Relaxed surfaces of Sc2SiGa (Amm2)

Miller indices refer to the conventional cell with roughly a = 3.8 Å, b = 4.0 Å, c = 10.0 Å. A slab's termination, or an adsorbate's site, needn't be the most stable one. Unless it was free, the lattice is the bulk crystal's, which may come from another functional.

A (001) slab (3 Ga, 6 Sc and 3 Si atoms), relaxed in r2SCAN with the first 4 atoms held:
12
Lattice="3.765 0 0 0 4.0291 0 0 0 27.7075" pbc="T T F"
Sc 1.882 2.015 12.464
Si 0 0 13.045
Ga 1.882 0 14.66
Sc 0 2.015 15.244
Sc 1.882 0 7.566
Si 0 2.015 7.975
Ga 1.882 2.015 9.645
Sc 0 0 10.243
Sc 1.882 0 17.47
Si 0 2.015 18.079
Ga 1.882 2.015 19.751
Sc 0 0 20.113

A (111) slab (6 Ga, 12 Sc and 6 Si atoms), relaxed in r2SCAN with the first 8 atoms held:
24
Lattice="5.4034 0 0 1.5021 5.3058 0 0 0 29.0632" pbc="T T F"
Ga 5.413 5.147 12.756
Sc 5.203 2.34 12.91
Sc 2.623 4.406 13.501
Si 2.411 1.601 13.655
Ga 3.91 2.512 15.409
Sc 5.203 5.012 15.563
Sc 1.121 1.772 16.154
Si 2.411 4.273 16.308
Ga 1.427 4.96 7.414
Sc 1.28 2.219 7.694
Sc 4.102 4.394 8.242
Si 3.963 1.541 8.263
Ga 5.381 2.466 10.115
Sc 6.705 4.982 10.272
Sc 2.627 1.763 10.843
Si 3.91 4.259 11.004
Ga 3.906 5.162 18.062
Sc 3.691 2.361 18.229
Sc 6.522 4.442 18.781
Si 0.944 1.651 18.952
Ga 2.367 2.545 20.848
Sc 3.7 5.01 20.853
Sc 5.065 1.845 21.342
Si 6.351 4.44 21.573

A (110) slab (8 Ga, 16 Sc and 8 Si atoms), relaxed in r2SCAN:
32
Lattice="5.5144 0 0 0 10.0277 0 0 0 24.528" pbc="T T F"
Si 5.364 5.805 7.477
Ga 2.581 9.253 7.451
Sc 2.711 6.445 7.561
Sc 5.417 8.559 7.552
Si 4.044 0.76 8.734
Ga 1.316 4.203 8.661
Sc 4.079 3.642 8.825
Sc 1.307 1.351 8.904
Si 2.555 5.786 10.211
Sc 5.355 6.402 10.216
Sc 2.606 8.615 10.25
Ga 5.321 9.228 10.247
Sc 1.113 3.612 11.538
Si 1.116 0.81 11.593
Sc 3.872 1.379 11.569
Ga 3.87 4.179 11.559
Si 5.124 5.824 12.935
Sc 2.368 6.393 12.959
Sc 5.127 8.626 12.99
Ga 2.37 9.193 12.969
Si 3.685 0.772 14.317
Sc 0.885 1.388 14.312
Sc 3.634 3.601 14.278
Ga 0.919 4.214 14.281
Sc 4.933 6.365 15.624
Sc 2.16 8.656 15.703
Si 2.196 5.774 15.794
Ga 4.924 9.217 15.867
Sc 3.529 1.431 16.967
Sc 0.822 3.545 16.976
Si 0.875 0.792 17.051
Ga 3.658 4.239 17.077
